Relaxed structures from a DFT study of interstitial H near the interface of SiO2 on Si0.75Ge0.25(001) strained to Si

They can include metastable forms and reference structures, such as a clean host or a free molecule. Learned potentials proposed many of the starting structures, and made any amorphous part.

A periodic cell (Ge20H7O69Si113, charge +1), relaxed in r2SCAN:
209
Lattice="10.8886 0 0 0 10.8886 0 0.5327 0.1803 30.2467" pbc="T T T"
O 8.32 2.719 0.243
O 2.807 8.202 0.155
Si 4.387 4.113 0.636
Si 1.648 7.107 0.59
Si 3.922 9.326 0.637
Si 1.273 1.281 0.701
Si 7.244 1.574 0.752
Si 9.436 3.789 0.827
Si 7.446 7.386 0.758
Si 9.135 9.108 0.75
Si 2.807 5.425 1.843
Si 5.578 8.215 1.939
Si 2.82 0.051 1.97
Si 5.682 2.778 2.047
Si 8.32 5.534 1.961
Si 0.095 8.215 1.964
Si 8.292 10.864 2.088
Si 0.048 2.622 2.165
Si 4.217 1.414 3.316
Si 1.5 4.083 3.309
Si 4.204 6.787 3.252
Si 1.47 9.567 3.341
Si 7.001 4.162 3.389
Si 9.702 6.817 3.367
Si 6.854 9.565 3.399
Si 9.618 1.293 3.51
Si 2.88 8.191 4.646
Si 2.885 2.779 4.695
Ge 0.147 5.428 4.748
Ge 5.542 5.465 4.734
Si 8.306 8.206 4.696
Ge 5.516 0.04 4.777
Si 8.322 2.776 4.77
Ge 0.134 10.844 4.836
Ge 1.538 1.419 6.143
Si 4.2 4.094 6.141
Ge 1.545 6.851 6.115
Ge 6.958 6.86 6.132
Si 4.17 9.52 6.13
Ge 6.943 1.427 6.16
Si 9.675 4.082 6.169
Si 9.621 9.495 6.176
Si 0.151 2.76 7.547
Si 5.564 2.778 7.53
Si 2.885 5.468 7.521
Si 8.324 5.46 7.509
Si 0.132 8.176 7.515
Si 5.568 8.221 7.515
Si 2.87 10.899 7.522
Si 8.31 10.908 7.528
Si 4.22 1.401 8.866
Si 9.665 1.393 8.887
Si 1.534 4.109 8.892
Si 6.966 4.109 8.872
Si 9.67 6.825 8.875
Si 4.225 6.851 8.881
Si 1.499 9.538 8.865
Si 6.948 9.557 8.887
Si 8.332 2.779 10.248
Si 2.881 8.226 10.241
Si 8.328 8.198 10.229
Si 2.913 2.769 10.25
Ge 5.604 5.477 10.26
Ge 11.029 5.458 10.274
Ge 5.572 10.935 10.268
Ge 11.015 10.882 10.269
Ge 1.561 1.391 11.64
Ge 6.978 1.431 11.684
Si 4.255 4.105 11.66
Si 9.659 4.104 11.669
Ge 1.527 6.875 11.677
Ge 6.997 6.858 11.687
Si 9.636 9.516 11.656
Si 4.211 9.563 11.652
Si 11.035 2.733 12.975
Si 2.962 5.502 13.018
Si 5.593 8.257 13.008
Si 8.302 10.868 13.03
Si 5.632 2.842 13.092
Si 8.358 5.468 13.087
Si 10.984 8.204 13.061
Si 2.889 10.898 13.066
Si 9.696 1.343 14.31
Si 1.512 4.13 14.277
Si 4.309 1.371 14.397
Si 4.284 6.912 14.381
Si 1.486 9.531 14.402
Si 6.93 9.555 14.432
Si 7.022 4.156 14.508
Si 9.669 6.846 14.481
Si 3.091 2.975 15.522
Si 8.429 2.698 15.736
Si 2.848 8.183 15.745
Si 11.077 10.954 15.721
Ge 11.111 5.447 15.777
Ge 5.716 5.682 15.849
Si 8.318 8.252 15.821
Ge 5.624 10.951 15.901
O 1.216 1.182 16.471
Si 10.093 3.724 17.027
Si 4.087 4.467 17.065
Si 1.806 6.577 17.12
Si 3.997 9.668 17.109
Si 9.504 9.82 17.123
Si 7.339 1.191 17.16
Ge 6.911 7.187 17.493
O 2.96 5.513 17.62
O 8.384 10.91 17.644
Si 0.761 2.139 17.732
H 3.046 10.602 17.776
O 2.176 2.719 18.294
O 4.935 3.826 18.283
H 9.59 4.196 18.325
O 1.074 7.163 18.449
O 10.035 8.987 18.431
O 6.829 1.999 18.481
Si 5.337 8.587 18.638
O 10.89 1.188 18.806
Si 6.264 3.381 19.1
O 7.438 4.502 19.133
H 2.43 2.762 19.228
O 9.527 6.444 19.189
Si 10.611 7.661 19.182
Si 7.947 6.044 19.39
O 5.965 9.827 19.533
O 4.688 7.535 19.727
Si 10.732 1.2 20.419
O 5.739 3.119 20.587
O 11.011 8.102 20.681
O 9.162 1.143 20.822
O 0.549 2.559 20.924
O 4.59 0.779 20.99
O 7.694 6.327 20.977
Si 5.563 10.379 21.014
O 0.57 10.754 20.987
O 3.129 2.915 21.12
Si 4.462 7.642 21.34
Si 4.615 2.336 21.437
Si 10.847 9.397 21.638
O 1.489 4.905 21.676
O 2.945 7.194 21.662
Si 1.686 3.29 21.812
O 4.773 9.179 21.769
O 6.916 10.834 21.75
Si 8.49 0.168 21.945
O 9.253 9.63 21.866
O 5.445 6.666 22.158
Si 6.936 6.101 22.404
Si 2.253 6.036 22.556
O 6.897 4.533 22.829
O 5.063 2.559 22.971
O 0.718 9.151 23.03
O 1.543 2.715 23.302
O 3.419 5.23 23.336
O 8.742 0.85 23.374
O 7.601 6.939 23.617
O 1.284 6.679 23.665
Si 6.116 3.487 23.802
H 1.949 3.163 24.055
Si 0.586 8.038 24.196
O 9.932 7.717 24.441
O 7.127 2.521 24.601
Si 8.022 1.184 24.774
O 5.284 4.349 24.889
Si 3.861 5.105 24.881
Si 8.505 7.201 24.937
O 7.097 10.799 25.188
O 2.687 4.179 25.522
O 1.252 8.576 25.544
O 3.982 6.558 25.559
O 9.218 1.466 25.82
O 8.677 5.805 25.753
O 7.896 8.356 25.905
O 5.374 8.817 25.961
H 2.76 10.555 26.019
Si 6.817 9.538 26.176
O 0.701 2.692 26.405
Si 4.474 7.65 26.657
Si 2.075 9.423 26.652
Si 1.986 3.569 26.848
Si 10.099 2.255 26.915
Si 8.932 5.214 27.241
O 9.319 3.636 27.262
O 3.175 8.389 27.283
O 3.08 2.635 27.58
O 5.261 4.161 27.653
O 6.882 10.162 27.676
O 1.594 4.811 27.794
O 5.335 6.836 27.769
O 1.055 9.992 27.772
O 10.149 6.063 27.927
O 5.344 1.458 27.965
O 10.311 1.214 28.143
O 7.564 5.402 28.071
Si 4.537 2.829 28.251
Si 5.98 5.46 28.335
Si 6.126 0.248 28.725
Si 0.555 5.561 28.776
Si 10.994 10.784 28.812
O 9.892 9.753 29.416
O 1.364 6.758 29.503
O 5.069 10.228 29.549
H 7.695 7.337 29.57
O 7.203 0.956 29.695
O 4.397 3.124 29.842
O 10.904 4.479 29.84
H 2.322 2.398 29.948
O 5.734 5.379 29.941
O 0.941 0.339 30.121

A periodic cell (Ge20H7O69Si113, charge +1), relaxed in r2SCAN:
209
Lattice="10.8886 0 0 0 10.8886 0 0.5327 0.1803 30.2467" pbc="T T T"
O 8.335 2.708 0.243
O 2.822 8.193 0.151
Si 4.405 4.114 0.639
Si 1.664 7.098 0.591
Si 3.942 9.316 0.627
Si 1.287 1.274 0.707
Si 9.144 9.102 0.743
Si 7.255 1.567 0.756
Si 9.453 3.776 0.827
Si 7.458 7.374 0.754
Si 2.817 5.415 1.847
Si 5.587 8.199 1.938
Si 2.833 0.036 1.967
Si 8.331 5.521 1.959
Si 0.1 8.201 1.959
Si 5.688 2.767 2.05
Si 8.294 10.848 2.09
Si 0.054 2.605 2.173
Si 4.221 1.401 3.321
Si 1.507 4.067 3.315
Si 4.211 6.773 3.257
Si 1.476 9.55 3.337
Si 7.008 4.149 3.391
Si 9.706 6.803 3.369
Si 6.857 9.548 3.403
Si 9.618 1.275 3.513
Si 2.876 8.169 4.648
Si 2.882 2.757 4.706
Ge 5.541 5.442 4.74
Si 8.303 8.184 4.704
Si 8.318 2.753 4.773
Ge 0.145 5.408 4.754
Ge 0.129 10.817 4.835
Ge 5.513 10.907 4.783
Ge 1.526 1.391 6.145
Ge 1.542 6.83 6.123
Ge 6.952 6.837 6.14
Si 4.16 9.497 6.135
Ge 6.937 1.406 6.167
Si 4.198 4.073 6.153
Si 9.668 4.056 6.173
Si 9.616 9.473 6.186
Si 5.555 2.748 7.545
Si 2.874 5.444 7.534
Si 8.31 5.426 7.516
Si 11.011 8.148 7.526
Si 5.549 8.191 7.522
Si 2.85 10.868 7.527
Si 8.297 10.883 7.539
Si 0.133 2.723 7.552
Si 4.193 1.369 8.87
Si 9.643 1.367 8.909
Si 1.52 4.066 8.889
Si 6.954 4.079 8.892
Si 4.209 6.827 8.904
Si 9.66 6.785 8.877
Si 1.484 9.508 8.883
Si 6.922 9.531 8.889
Si 8.302 8.158 10.212
Si 2.891 2.734 10.262
Si 8.305 2.745 10.286
Ge 5.576 5.433 10.282
Ge 11.012 5.399 10.271
Si 2.855 8.194 10.274
Ge 5.528 10.895 10.275
Ge 10.999 10.855 10.286
Si 9.601 9.468 11.636
Ge 1.541 1.366 11.665
Ge 6.897 1.414 11.695
Si 4.222 4.065 11.689
Si 9.66 4.061 11.702
Ge 1.521 6.789 11.678
Ge 6.98 6.824 11.684
Si 4.17 9.547 11.694
Si 11.047 2.708 13.035
Si 10.942 8.106 13.007
Si 5.562 8.203 13.01
Si 8.228 10.819 12.973
Si 2.917 5.421 13.076
Si 8.34 5.437 13.091
Si 2.857 10.9 13.127
Si 5.542 2.783 13.156
Si 9.626 1.271 14.232
Si 1.425 9.431 14.318
Si 1.543 4.055 14.409
Si 4.279 6.849 14.407
Si 6.886 9.52 14.411
Si 4.191 1.412 14.545
Si 6.998 4.122 14.497
Si 9.647 6.807 14.497
Si 10.917 10.764 15.594
Si 8.409 2.646 15.674
Si 2.813 8.158 15.699
Ge 11.078 5.414 15.821
Si 8.293 8.251 15.801
Si 3.005 2.942 15.934
Ge 5.838 5.726 15.903
Ge 5.575 10.898 15.878
O 1.089 0.93 16.283
Si 10.078 3.621 16.998
Si 4.147 4.638 17.003
Si 7.296 1.159 17.076
Si 1.786 6.602 17.114
Si 3.945 9.626 17.093
Si 9.427 9.792 17.111
Si 0.818 2.016 17.456
O 2.338 2.632 17.475
Ge 6.947 7.255 17.513
O 3.002 5.613 17.654
O 8.359 10.936 17.662
H 3.011 10.563 17.777
O 6.711 2.077 18.323
H 9.624 3.975 18.357
O 1.101 7.244 18.442
O 9.982 8.997 18.439
O 4.825 3.985 18.548
Si 5.322 8.608 18.625
O 11.212 1.19 18.757
Si 6.374 3.398 19.137
O 7.476 4.549 19.059
H 4.117 3.804 19.211
O 9.593 6.439 19.185
Si 10.631 7.703 19.179
Si 8.005 6.094 19.372
O 5.916 9.905 19.463
O 4.763 7.565 19.774
Si 10.968 1.252 20.352
O 5.95 3.062 20.626
O 9.383 1.25 20.747
O 11.04 8.155 20.675
O 0.786 2.619 20.828
O 3.385 3.11 21.02
O 7.757 6.304 20.97
Si 5.658 10.44 20.975
O 0.729 10.792 20.979
O 4.638 0.809 21.061
Si 4.584 7.699 21.388
Si 4.755 2.362 21.48
O 7.062 10.977 21.538
O 1.645 4.993 21.609
Si 10.941 9.462 21.626
Si 1.9 3.384 21.701
O 3.056 7.312 21.741
Si 8.62 0.311 21.847
O 4.987 9.218 21.806
O 9.36 9.761 21.852
O 5.535 6.674 22.184
Si 7.031 6.118 22.42
Si 2.345 6.11 22.562
O 6.995 4.557 22.872
O 5.161 2.603 23.013
O 0.784 9.185 23.026
O 1.813 2.747 23.172
O 8.742 1.007 23.287
O 3.488 5.285 23.355
O 1.318 6.704 23.642
O 7.718 6.98 23.598
Si 6.199 3.537 23.861
H 2.156 3.197 23.954
Si 0.661 8.076 24.196
O 10.014 7.771 24.494
Si 8.078 1.215 24.743
O 7.176 2.561 24.685
O 5.351 4.419 24.913
Si 3.912 5.146 24.904
Si 8.583 7.232 24.95
O 7.179 10.798 25.125
O 2.748 4.192 25.517
O 1.378 8.608 25.519
O 4.003 6.596 25.587
O 8.727 5.822 25.746
O 9.299 1.446 25.769
O 7.945 8.374 25.91
O 5.427 8.835 25.944
Si 6.87 9.566 26.149
H 2.811 10.617 26.075
O 0.744 2.695 26.366
Si 4.529 7.685 26.672
Si 2.138 9.458 26.67
Si 2.019 3.575 26.829
Si 10.148 2.249 26.882
O 9.353 3.627 27.219
Si 8.962 5.204 27.23
O 3.247 8.44 27.311
O 3.097 2.636 27.575
O 6.916 10.21 27.638
O 5.263 4.175 27.653
O 1.606 4.809 27.774
O 5.391 6.854 27.771
O 1.07 9.977 27.768
O 10.166 6.051 27.936
O 5.355 1.465 27.969
O 7.586 5.372 28.049
O 10.349 1.214 28.116
Si 4.55 2.837 28.253
Si 6.006 5.461 28.335
Si 6.145 0.254 28.717
Si 0.576 5.546 28.777
Si 11.014 10.782 28.804
O 9.904 9.761 29.411
O 1.389 6.741 29.501
O 5.104 10.207 29.533
H 7.706 7.324 29.566
O 7.219 0.955 29.692
O 4.408 3.131 29.841
O 10.927 4.458 29.837
O 5.761 5.374 29.94
H 2.34 2.402 29.965
O 0.962 0.34 30.108

A periodic cell (Ge20H7O69Si113, charge +1), relaxed in r2SCAN:
209
Lattice="10.8886 0 0 0 10.8886 0 0.5327 0.1803 30.2467" pbc="T T T"
O 2.812 8.198 0.143
O 8.326 2.711 0.243
Si 4.403 4.114 0.63
Si 1.653 7.103 0.582
Si 3.934 9.319 0.619
Si 1.281 1.283 0.702
Si 9.142 9.104 0.74
Si 7.25 1.566 0.755
Si 9.441 3.782 0.826
Si 7.452 7.379 0.752
Si 2.811 5.417 1.834
Si 5.58 8.205 1.932
Si 2.827 0.042 1.96
Si 5.684 2.771 2.047
Si 8.322 5.527 1.96
Si 0.096 8.205 1.958
Si 8.292 10.852 2.087
Si 0.048 2.614 2.168
Si 4.203 6.777 3.247
Si 4.215 1.406 3.316
Si 1.502 4.075 3.309
Si 1.471 9.557 3.333
Si 7.001 4.153 3.389
Si 9.701 6.809 3.367
Si 6.852 9.553 3.398
Si 9.615 1.282 3.509
Si 2.872 8.176 4.642
Si 2.878 2.765 4.7
Ge 5.534 5.45 4.732
Si 8.298 8.191 4.7
Si 8.314 2.76 4.77
Ge 0.142 5.415 4.751
Ge 0.126 10.824 4.83
Ge 5.509 10.914 4.779
Ge 1.521 1.399 6.14
Si 4.193 4.083 6.147
Ge 1.538 6.839 6.119
Ge 6.945 6.843 6.134
Si 4.156 9.504 6.129
Ge 6.932 1.414 6.165
Si 9.665 4.063 6.17
Si 9.612 9.482 6.181
Si 11.017 2.73 7.548
Si 5.551 2.761 7.539
Si 8.305 5.434 7.51
Si 2.872 5.454 7.531
Si 5.546 8.199 7.517
Si 11.007 8.158 7.521
Si 2.847 10.878 7.52
Si 8.295 10.892 7.536
Si 4.188 1.384 8.861
Si 9.64 1.375 8.908
Si 1.517 4.074 8.882
Si 6.953 4.087 8.89
Si 4.208 6.839 8.902
Si 9.653 6.796 8.871
Si 1.48 9.52 8.878
Si 6.919 9.54 8.884
Si 8.298 8.169 10.21
Si 2.885 2.744 10.257
Si 8.302 2.752 10.285
Ge 5.578 5.445 10.28
Ge 11.006 5.408 10.259
Si 2.854 8.211 10.268
Ge 5.529 10.915 10.261
Ge 10.997 10.863 10.287
Si 9.596 9.479 11.638
Ge 1.536 1.377 11.668
Ge 6.895 1.418 11.697
Si 4.223 4.072 11.678
Si 9.662 4.07 11.695
Ge 1.512 6.802 11.661
Ge 6.982 6.837 11.689
Si 4.169 9.578 11.68
Si 11.036 2.715 13.039
Si 2.913 5.437 13.048
Si 10.939 8.112 13.001
Si 5.564 8.245 12.991
Si 8.229 10.829 12.986
Si 8.346 5.44 13.089
Si 2.863 10.922 13.131
Si 5.537 2.791 13.151
Si 9.613 1.29 14.256
Si 1.414 9.451 14.303
Si 1.556 4.063 14.387
Si 4.269 6.883 14.354
Si 6.884 9.532 14.427
Si 6.99 4.131 14.485
Si 9.649 6.817 14.5
Si 4.189 1.439 14.565
Si 10.91 10.768 15.6
Si 8.373 2.652 15.703
Si 2.824 8.187 15.671
Ge 11.073 5.377 15.808
Ge 5.81 5.768 15.816
Si 8.276 8.232 15.817
Ge 5.587 10.93 15.898
Si 2.984 2.978 15.95
O 1.089 0.911 16.311
Si 10.061 3.606 17.01
Si 4.302 4.548 17.023
Si 1.736 6.653 17.058
Si 3.961 9.633 17.084
Si 9.429 9.768 17.109
Si 7.303 1.162 17.157
Si 0.801 2.006 17.474
O 2.294 2.675 17.466
Ge 6.953 7.177 17.519
O 8.374 10.912 17.665
O 3.09 5.681 17.765
H 3.021 10.533 17.807
O 5.027 4.005 18.365
H 9.639 4.004 18.363
O 1.117 7.229 18.441
O 10.005 8.972 18.429
O 6.791 2.014 18.453
H 3.43 6.1 18.589
Si 5.32 8.551 18.588
O 11.211 1.187 18.782
Si 6.328 3.402 19.136
O 7.549 4.473 19.175
O 9.605 6.416 19.182
Si 10.631 7.683 19.189
Si 8.027 6.023 19.405
O 5.931 9.802 19.465
O 4.623 7.498 19.684
Si 10.91 1.208 20.372
O 5.818 3.103 20.615
O 9.316 1.131 20.71
O 11.056 8.125 20.677
O 0.646 2.582 20.912
O 4.656 0.764 21.015
O 7.782 6.332 20.988
Si 5.631 10.371 20.962
O 0.705 10.757 20.992
O 3.239 2.933 21.237
Si 4.509 7.628 21.327
Si 4.701 2.318 21.48
O 1.577 4.932 21.634
Si 10.943 9.421 21.648
O 7.034 10.828 21.585
O 2.993 7.222 21.691
O 4.893 9.147 21.74
Si 1.767 3.313 21.81
Si 8.588 0.218 21.854
O 9.361 9.685 21.889
O 5.495 6.612 22.082
Si 6.992 6.093 22.399
Si 2.305 6.04 22.565
O 6.975 4.533 22.844
O 5.202 2.509 23.006
O 0.802 9.136 23.038
O 8.728 0.961 23.269
O 1.521 2.79 23.311
O 3.472 5.237 23.342
O 7.602 6.965 23.616
O 1.319 6.659 23.671
Si 6.201 3.491 23.833
H 1.967 3.199 24.062
Si 0.622 8.02 24.197
O 9.959 7.706 24.396
Si 8.09 1.202 24.73
O 7.211 2.561 24.675
O 5.341 4.364 24.888
Si 3.917 5.114 24.886
Si 8.535 7.208 24.924
O 7.181 10.797 25.136
O 2.745 4.198 25.538
O 4.04 6.577 25.544
O 1.26 8.538 25.567
O 9.324 1.429 25.745
O 8.696 5.806 25.732
O 7.952 8.368 25.899
O 5.43 8.832 25.941
H 2.75 10.545 25.985
Si 6.875 9.558 26.148
O 0.748 2.699 26.386
Si 4.53 7.667 26.644
Si 2.096 9.411 26.648
Si 2.026 3.572 26.848
Si 10.148 2.24 26.871
O 9.337 3.61 27.204
Si 8.954 5.19 27.212
O 3.229 8.404 27.267
O 3.106 2.622 27.577
O 5.271 4.166 27.646
O 6.922 10.192 27.643
O 1.626 4.8 27.808
O 5.386 6.844 27.755
O 1.088 9.975 27.78
O 10.173 6.034 27.899
O 5.369 1.458 27.961
O 10.341 1.202 28.106
O 7.59 5.37 28.053
Si 4.561 2.828 28.247
Si 6.008 5.456 28.325
Si 6.15 0.244 28.712
Si 0.569 5.548 28.771
Si 11.014 10.78 28.8
O 9.907 9.756 29.408
O 1.365 6.755 29.496
O 5.098 10.206 29.526
H 7.704 7.325 29.563
O 7.218 0.945 29.696
O 4.419 3.121 29.836
O 10.906 4.474 29.837
O 5.755 5.376 29.931
H 2.337 2.41 29.962
O 0.95 0.35 30.109

A periodic cell (Ge20H7O69Si113, charge -1), relaxed in r2SCAN:
209
Lattice="10.8886 0 0 0 10.8886 0 0.5327 0.1803 30.2467" pbc="T T T"
O 2.819 8.199 0.164
O 8.334 2.712 0.269
Si 4.396 4.12 0.63
Si 1.658 7.102 0.594
Si 3.94 9.323 0.633
Si 1.272 1.299 0.718
Si 9.147 9.112 0.746
Si 7.25 1.571 0.771
Si 7.456 7.384 0.767
Si 9.443 3.79 0.853
Si 2.816 5.42 1.853
Si 2.823 0.046 1.969
Si 8.32 5.532 1.982
Si 0.099 8.207 1.968
Si 5.585 8.21 1.951
Si 5.681 2.779 2.053
Si 8.297 10.855 2.102
Si 0.054 2.626 2.196
Si 4.218 1.407 3.326
Si 1.511 4.082 3.335
Si 4.211 6.778 3.267
Si 1.476 9.556 3.348
Si 7.001 4.153 3.406
Si 9.707 6.811 3.384
Si 6.861 9.555 3.417
Si 9.622 1.282 3.527
Si 2.887 2.764 4.721
Si 2.88 8.177 4.662
Si 8.307 8.192 4.722
Ge 5.516 0.029 4.795
Si 8.32 2.76 4.788
Ge 0.149 5.42 4.774
Ge 5.541 5.451 4.756
Ge 0.135 10.824 4.85
Ge 1.55 6.839 6.144
Si 4.168 9.503 6.15
Ge 1.533 1.397 6.163
Ge 6.942 1.411 6.186
Si 4.203 4.079 6.17
Si 9.674 4.062 6.19
Ge 6.957 6.841 6.158
Si 9.623 9.479 6.203
Si 8.318 5.432 7.536
Si 5.558 8.197 7.541
Si 11.019 8.157 7.547
Si 2.86 10.875 7.546
Si 0.142 2.729 7.571
Si 5.564 2.759 7.563
Si 2.883 5.449 7.555
Si 8.307 10.888 7.559
Si 4.205 1.38 8.887
Si 9.656 1.37 8.931
Si 1.531 4.072 8.912
Si 6.967 4.083 8.916
Si 4.222 6.83 8.925
Si 9.669 6.791 8.898
Si 1.495 9.515 8.905
Si 6.934 9.536 8.911
Si 8.315 8.163 10.239
Si 2.905 2.74 10.287
Si 8.321 2.746 10.309
Ge 5.592 5.439 10.308
Ge 11.023 5.407 10.295
Si 2.867 8.198 10.294
Ge 5.545 10.91 10.291
Ge 11.015 10.861 10.314
Ge 1.559 1.37 11.697
Ge 6.918 1.415 11.724
Si 4.242 4.068 11.716
Si 9.68 4.06 11.726
Ge 1.533 6.794 11.705
Ge 7 6.828 11.718
Si 9.619 9.471 11.667
Si 4.187 9.56 11.702
Si 10.959 8.111 13.044
Si 5.577 8.227 13.02
Si 8.252 10.823 13.009
Si 11.071 2.717 13.07
Si 2.932 5.427 13.096
Si 8.36 5.428 13.12
Si 5.568 2.785 13.184
Si 2.883 10.9 13.153
Si 9.647 1.283 14.271
Si 1.584 4.048 14.443
Si 4.292 6.876 14.402
Si 1.446 9.44 14.355
Si 6.908 9.519 14.444
Si 7.011 4.133 14.537
Si 9.672 6.792 14.53
Si 4.215 1.414 14.57
Si 10.925 10.76 15.638
Si 8.435 2.655 15.72
Si 2.83 8.153 15.73
Si 8.284 8.204 15.828
Ge 11.119 5.405 15.852
Ge 5.788 5.731 15.879
Ge 5.608 10.911 15.912
Si 3.06 2.951 15.974
O 1.061 0.902 16.38
Si 10.126 3.616 17.037
Si 7.339 1.156 17.14
Si 4.236 4.581 17.131
Si 3.979 9.622 17.11
Si 9.442 9.735 17.117
Si 1.841 6.569 17.164
O 2.389 2.574 17.464
Ge 6.937 7.195 17.533
Si 0.856 2.017 17.558
O 8.384 10.883 17.644
O 3.062 5.604 17.664
H 3.038 10.563 17.775
O 6.84 2.02 18.417
O 5.063 3.977 18.389
H 9.642 4.008 18.365
O 10.017 8.948 18.432
O 1.131 7.221 18.47
Si 5.331 8.581 18.658
O 11.2 1.221 18.847
Si 6.379 3.399 19.127
O 7.59 4.486 19.129
O 9.601 6.408 19.175
Si 10.647 7.656 19.203
Si 8.025 6.034 19.391
O 5.916 9.871 19.505
H 1.567 3.699 19.745
O 4.724 7.543 19.777
Si 10.755 1.206 20.42
O 9.14 0.969 20.616
O 6 3.06 20.634
O 10.998 8.1 20.707
O 4.619 0.853 20.995
O 3.385 3.181 20.972
O 7.736 6.357 20.964
Si 5.547 10.434 20.997
O 0.575 10.732 20.987
O 11.145 2.54 21.149
Si 1.7 3.455 21.254
Si 4.703 2.433 21.396
Si 4.49 7.694 21.389
O 1.45 5.096 21.621
Si 10.863 9.402 21.663
O 6.93 10.788 21.725
O 2.988 7.277 21.752
O 4.765 9.246 21.771
Si 8.502 0.153 21.863
O 9.275 9.617 21.957
O 5.523 6.765 22.21
Si 7.002 6.16 22.406
Si 2.273 6.059 22.567
O 1.814 2.856 22.854
O 6.958 4.603 22.857
O 5.14 2.603 22.965
O 0.751 9.146 23.047
O 8.725 0.953 23.249
H 2.633 3.099 23.285
O 3.481 5.27 23.321
O 7.718 6.996 23.601
Si 6.165 3.537 23.798
O 1.391 6.707 23.769
Si 0.672 8.062 24.234
O 7.178 2.578 24.623
O 10.033 7.724 24.561
Si 8.075 1.234 24.689
O 5.336 4.395 24.897
Si 3.912 5.157 24.856
Si 8.573 7.231 24.95
O 7.178 10.832 25.151
O 4.065 6.62 25.53
O 2.769 4.278 25.58
O 1.338 8.676 25.56
O 9.296 1.477 25.726
O 8.672 5.825 25.773
O 7.944 8.388 25.911
O 5.431 8.873 25.966
Si 6.882 9.588 26.147
H 2.85 10.63 26.134
O 0.749 2.704 26.376
Si 4.544 7.684 26.641
Si 2.157 9.467 26.695
Si 10.148 2.254 26.846
Si 2.027 3.589 26.812
O 9.352 3.623 27.231
Si 8.953 5.199 27.234
O 3.254 8.413 27.306
O 3.1 2.634 27.569
O 5.286 4.165 27.661
O 6.934 10.211 27.656
O 1.605 4.775 27.829
O 5.406 6.851 27.753
O 1.129 9.988 27.842
O 10.166 6.045 27.938
O 5.357 1.462 27.984
O 10.333 1.196 28.077
O 7.599 5.362 28.101
Si 4.547 2.838 28.243
Si 6.011 5.463 28.329
Si 6.154 0.253 28.72
Si 0.57 5.543 28.785
Si 11.01 10.799 28.805
O 9.906 9.765 29.416
O 1.378 6.748 29.511
O 5.111 10.208 29.545
H 7.704 7.325 29.581
O 7.216 0.956 29.711
O 4.403 3.133 29.839
O 10.911 4.488 29.876
O 5.737 5.392 29.939
H 2.338 2.415 29.974
O 0.898 0.394 30.14
